Relaxed structures: P21/c GeS2(001) on P63mc ZnO(10-10)

1 cell of GeS2(001) on 6 of ZnO(10-10), with [100] along [1-210]; the film is strained by −3.2% and −3.8% in the plane and +2.3% along its normal. The learned potential PET-MAD placed the film on the substrate, for up to three pairs of terminations. DFT then relaxed up to 6 Å on each side of the interface, with the rest of the substrate held and the rest of the film rigid, and the same atoms of each slab alone.

The interface (32 Ge, 96 O, 64 S and 96 Zn atoms), relaxed in r2SCAN+rVV10:
288
Lattice="6.4641 0 0 0 15.6056 0 0 0 57.6" pbc="T T F"
O 1.613 3.217 6.984
O 4.845 3.217 6.984
O 1.613 8.418 6.984
O 4.845 8.418 6.984
O 1.613 13.62 6.984
O 4.845 13.62 6.984
Zn 1.609 5.027 7.308
Zn 4.841 5.027 7.308
Zn 1.609 10.229 7.308
Zn 4.841 10.229 7.308
Zn 1.609 15.431 7.308
Zn 4.841 15.431 7.308
Zn 3.229 2.608 7.786
Zn 6.461 2.608 7.786
Zn 3.229 7.809 7.786
Zn 6.461 7.809 7.786
Zn 3.229 13.011 7.786
Zn 6.461 13.011 7.786
O 3.225 0.644 7.913
O 6.457 0.644 7.913
O 3.225 5.846 7.913
O 6.457 5.846 7.913
O 3.225 11.047 7.913
O 6.457 11.047 7.913
O 3.231 3.235 9.742
O 6.463 3.235 9.742
O 3.231 8.436 9.742
O 6.463 8.436 9.742
O 3.231 13.638 9.742
O 6.463 13.638 9.742
Zn 3.231 5.194 9.815
Zn 6.463 5.194 9.815
Zn 3.231 10.396 9.815
Zn 6.463 10.396 9.815
Zn 3.231 15.598 9.815
Zn 6.463 15.598 9.815
O 1.615 0.644 10.692
O 4.847 0.644 10.692
Zn 1.615 2.624 10.66
Zn 4.847 2.624 10.66
O 1.615 5.846 10.692
O 4.847 5.846 10.692
Zn 1.615 7.826 10.66
Zn 4.847 7.826 10.66
O 1.615 11.048 10.692
O 4.847 11.048 10.692
Zn 1.615 13.028 10.66
Zn 4.847 13.028 10.66
Zn 1.616 0.002 12.546
Zn 4.848 0.002 12.546
O 1.616 3.228 12.546
O 4.848 3.228 12.546
Zn 1.616 5.204 12.546
Zn 4.848 5.204 12.546
O 1.616 8.43 12.546
O 4.848 8.43 12.546
Zn 1.616 10.406 12.546
Zn 4.848 10.406 12.546
O 1.616 13.632 12.546
O 4.848 13.632 12.546
O 0 0.627 13.479
O 3.232 0.627 13.479
Zn 0 2.603 13.479
Zn 3.232 2.603 13.479
O 0 5.829 13.479
O 3.232 5.829 13.479
Zn 0 7.805 13.479
Zn 3.232 7.805 13.479
O 0 11.031 13.479
O 3.232 11.031 13.479
Zn 0 13.007 13.479
Zn 3.232 13.007 13.479
Zn 0 0.002 15.345
Zn 3.232 0.002 15.345
O 0 3.228 15.345
O 3.232 3.228 15.345
Zn 0 5.204 15.345
Zn 3.232 5.204 15.345
O 0 8.43 15.345
O 3.232 8.43 15.345
Zn 0 10.406 15.345
Zn 3.232 10.406 15.345
O 0 13.632 15.345
O 3.232 13.632 15.345
O 1.616 0.627 16.278
O 4.848 0.627 16.278
Zn 1.616 2.603 16.278
Zn 4.848 2.603 16.278
O 1.616 5.829 16.278
O 4.848 5.829 16.278
Zn 1.616 7.805 16.278
Zn 4.848 7.805 16.278
O 1.616 11.031 16.278
O 4.848 11.031 16.278
Zn 1.616 13.007 16.278
Zn 4.848 13.007 16.278
Zn 1.616 0.002 18.144
Zn 4.848 0.002 18.144
O 1.616 3.228 18.144
O 4.848 3.228 18.144
Zn 1.616 5.204 18.144
Zn 4.848 5.204 18.144
O 1.616 8.43 18.144
O 4.848 8.43 18.144
Zn 1.616 10.406 18.144
Zn 4.848 10.406 18.144
O 1.616 13.632 18.144
O 4.848 13.632 18.144
O 0 0.627 19.077
O 3.232 0.627 19.077
Zn 0 2.603 19.077
Zn 3.232 2.603 19.077
O 0 5.829 19.077
O 3.232 5.829 19.077
Zn 0 7.805 19.077
Zn 3.232 7.805 19.077
O 0 11.031 19.077
O 3.232 11.031 19.077
Zn 0 13.007 19.077
Zn 3.232 13.007 19.077
Zn 0 0.002 20.943
Zn 3.232 0.002 20.943
O 0 3.228 20.943
O 3.232 3.228 20.943
Zn 0 5.204 20.943
Zn 3.232 5.204 20.943
O 0 8.43 20.943
O 3.232 8.43 20.943
Zn 0 10.406 20.943
Zn 3.232 10.406 20.943
O 0 13.632 20.943
O 3.232 13.632 20.943
O 1.616 0.627 21.876
O 4.848 0.627 21.876
Zn 1.616 2.603 21.876
Zn 4.848 2.603 21.876
O 1.616 5.829 21.876
O 4.848 5.829 21.876
Zn 1.616 7.805 21.876
Zn 4.848 7.805 21.876
O 1.616 11.031 21.876
O 4.848 11.031 21.876
Zn 1.616 13.007 21.876
Zn 4.848 13.007 21.876
Zn 1.606 0.028 23.749
O 1.618 3.239 23.744
O 4.851 3.233 23.746
Zn 4.84 5.208 23.75
O 1.622 8.428 23.747
O 4.847 8.436 23.738
Zn 1.621 10.409 23.738
Zn 4.857 10.416 23.736
O 1.612 13.656 23.725
O 4.853 13.65 23.739
Zn 4.836 0.027 23.757
Zn 1.613 5.216 23.757
Zn 0.004 2.594 24.642
Zn 3.234 2.602 24.649
Zn 3.243 7.779 24.628
Zn 6.459 7.778 24.611
O 0.007 11.046 24.638
O 3.239 11.034 24.637
Zn 0.012 13.009 24.621
Zn 3.221 12.997 24.595
O 3.215 0.64 24.678
O 6.458 0.632 24.682
O 3.232 5.82 24.698
O 6.453 5.819 24.69
O 0.024 3.225 26.546
O 3.25 8.438 26.537
O 6.453 8.447 26.502
Zn 0.02 10.422 26.541
Zn 3.252 10.415 26.542
O 0.018 13.648 26.53
O 3.213 13.651 26.478
Zn 3.199 0.019 26.594
Zn 6.418 0.02 26.602
O 3.233 3.229 26.552
Zn 3.208 5.2 26.632
Zn 6.447 5.205 26.614
Zn 1.609 7.661 27.14
Zn 4.835 12.88 27.094
Zn 1.621 2.455 27.288
Zn 4.86 2.494 27.295
Zn 4.859 7.677 27.256
Zn 1.621 12.896 27.296
O 4.806 0.637 27.413
O 1.592 5.839 27.436
O 1.639 11.027 27.355
O 4.869 11.046 27.368
O 1.571 0.565 27.498
O 4.825 5.807 27.498
S 2.617 2.081 29.642
S 5.782 3.956 29.613
S 2.202 13.965 29.561
S 0.131 10.698 29.731
S 3.372 10.706 29.736
S 5.44 7.679 29.764
Ge 1.536 0.288 30.421
S 5.809 0.593 30.431
S 2.566 5.421 30.48
Ge 4.763 5.724 30.532
Ge 1.76 10.404 31.178
Ge 4.993 11.054 31.189
Ge 5.821 2.597 31.379
Ge 2.583 3.421 31.421
Ge 2.828 13.515 31.691
Ge 6.046 8.043 31.924
S 5.002 13.152 31.921
S 1.76 8.395 32.143
S 2.283 15.481 32.523
S 5.449 6.062 32.668
S 0.969 2.989 32.837
S 4.212 2.963 32.835
S 1.682 11.947 32.759
S 4.958 9.694 32.955
S 0.125 13.421 35.332
S 3.383 13.37 35.343
S 2.07 10.048 35.468
S 5.276 0.959 35.639
S 2.639 6.5 35.645
S 5.9 4.472 35.791
S 5.857 7.9 36.524
Ge 1.583 8.209 36.589
S 2.616 3.133 36.662
Ge 4.803 2.803 36.76
Ge 5.007 13.003 36.797
Ge 1.763 13.699 36.778
Ge 2.636 5.201 37.435
Ge 5.882 5.901 37.466
Ge 2.844 10.606 37.481
S 5.032 10.937 37.567
S 1.787 0.085 37.735
Ge 6.061 0.401 37.653
S 1.745 12.27 38.455
S 2.374 8.763 38.603
S 5 14.297 38.591
S 5.571 2.24 38.771
S 1.06 5.623 38.907
S 4.258 5.565 38.894
S 0.198 10.859 41.195
S 3.467 10.909 41.209
S 2.16 14.237 41.329
S 2.722 2.18 41.51
S 5.34 7.72 41.502
S 5.972 4.21 41.652
Ge 1.664 0.47 42.449
S 5.937 0.783 42.372
S 2.688 5.549 42.535
Ge 4.875 5.876 42.624
Ge 1.84 10.576 42.633
Ge 5.086 11.274 42.67
Ge 5.958 2.778 43.326
Ge 2.713 3.478 43.299
Ge 2.922 13.672 43.342
S 5.108 13.338 43.444
Ge 6.138 8.271 43.515
S 1.864 8.583 43.585
S 1.823 12.005 44.311
S 5.076 9.977 44.46
S 2.457 15.518 44.46
S 5.644 6.436 44.639
S 1.135 3.056 44.767
S 4.336 3.112 44.756
S 3.587 13.286 47.138
S 0.349 13.355 47.131
S 2.2 10.047 47.224
S 2.68 6.466 47.341
S 5.424 0.902 47.351
S 5.945 4.431 47.471
S 5.911 7.866 48.209
S 2.675 3.083 48.325
Ge 1.644 8.195 48.293
Ge 4.869 2.746 48.442
Ge 5.222 12.929 48.578
Ge 1.981 13.656 48.583
Ge 2.669 5.147 49.12
Ge 5.905 5.859 49.145
Ge 3.011 10.555 49.25
S 5.211 10.862 49.343
Ge 6.245 0.384 49.368
S 1.98 0.077 49.456
S 2.454 8.698 50.317
S 1.962 12.232 50.273
S 5.202 14.274 50.334
S 5.679 2.226 50.46
S 4.289 5.507 50.577
S 1.081 5.558 50.582

The strained slab of P21/c GeS2(001) alone (32 Ge and 64 S atoms), relaxed in r2SCAN+rVV10:
96
Lattice="6.4641 0 0 0 15.6056 0 0 0 34.56" pbc="T T F"
S 0.158 10.947 6.744
S 3.414 10.984 6.748
S 2.015 14.272 6.873
S 2.492 2.224 7
S 5.247 7.794 7.012
S 5.732 4.258 7.059
S 5.717 0.81 7.89
Ge 1.453 0.508 7.97
S 2.491 5.636 7.992
Ge 4.692 5.94 8.084
Ge 1.796 10.637 8.18
Ge 5.032 11.348 8.206
Ge 5.721 2.841 8.754
Ge 2.48 3.569 8.756
Ge 2.835 13.75 8.889
Ge 6.059 8.301 9.035
S 5.028 13.409 9.005
S 1.791 8.633 9.117
S 1.761 12.062 9.859
S 5.024 10.03 9.986
S 2.283 15.595 9.982
S 5.502 6.451 10.108
S 0.89 3.143 10.204
S 4.113 3.21 10.197
S 0.102 13.429 12.566
S 3.36 13.377 12.577
S 2.047 10.055 12.702
S 5.254 0.966 12.873
S 2.617 6.507 12.879
S 5.877 4.48 13.025
S 5.834 7.908 13.758
Ge 1.56 8.217 13.823
S 2.593 3.141 13.896
Ge 4.781 2.811 13.993
Ge 4.984 13.01 14.031
Ge 1.74 13.707 14.012
Ge 2.613 5.208 14.67
Ge 5.859 5.908 14.7
Ge 2.821 10.614 14.714
S 5.009 10.945 14.801
Ge 6.038 0.408 14.887
S 1.764 0.092 14.969
S 1.722 12.278 15.689
S 2.352 8.771 15.838
S 4.977 14.304 15.825
S 5.548 2.247 16.005
S 1.037 5.631 16.141
S 4.235 5.572 16.128
S 0.175 10.866 18.429
S 3.444 10.916 18.443
S 2.137 14.245 18.563
S 2.699 2.188 18.744
S 5.318 7.728 18.735
S 5.949 4.217 18.886
S 5.914 0.791 19.606
Ge 1.641 0.477 19.683
S 2.666 5.557 19.769
Ge 4.853 5.884 19.858
Ge 1.817 10.584 19.867
Ge 5.063 11.282 19.904
Ge 2.691 3.486 20.533
Ge 5.936 2.786 20.56
Ge 2.899 13.679 20.576
Ge 6.115 8.278 20.749
S 5.085 13.346 20.678
S 1.842 8.591 20.819
S 1.801 12.012 21.545
S 5.053 9.985 21.694
S 2.434 15.526 21.694
S 5.622 6.444 21.872
S 1.113 3.064 22.001
S 4.313 3.12 21.99
S 3.564 13.294 24.372
S 0.326 13.363 24.365
S 2.177 10.055 24.458
S 5.402 0.909 24.585
S 2.657 6.473 24.575
S 5.923 4.439 24.705
S 5.888 7.873 25.443
Ge 1.621 8.203 25.527
S 2.652 3.091 25.559
Ge 4.846 2.753 25.676
Ge 5.199 12.937 25.812
Ge 1.958 13.664 25.817
Ge 2.646 5.155 26.354
Ge 5.882 5.867 26.379
Ge 2.989 10.562 26.484
Ge 6.222 0.392 26.602
S 5.188 10.87 26.577
S 1.957 0.085 26.69
S 1.939 12.239 27.507
S 2.431 8.706 27.551
S 5.18 14.282 27.568
S 5.656 2.234 27.694
S 4.266 5.515 27.811
S 1.059 5.565 27.816
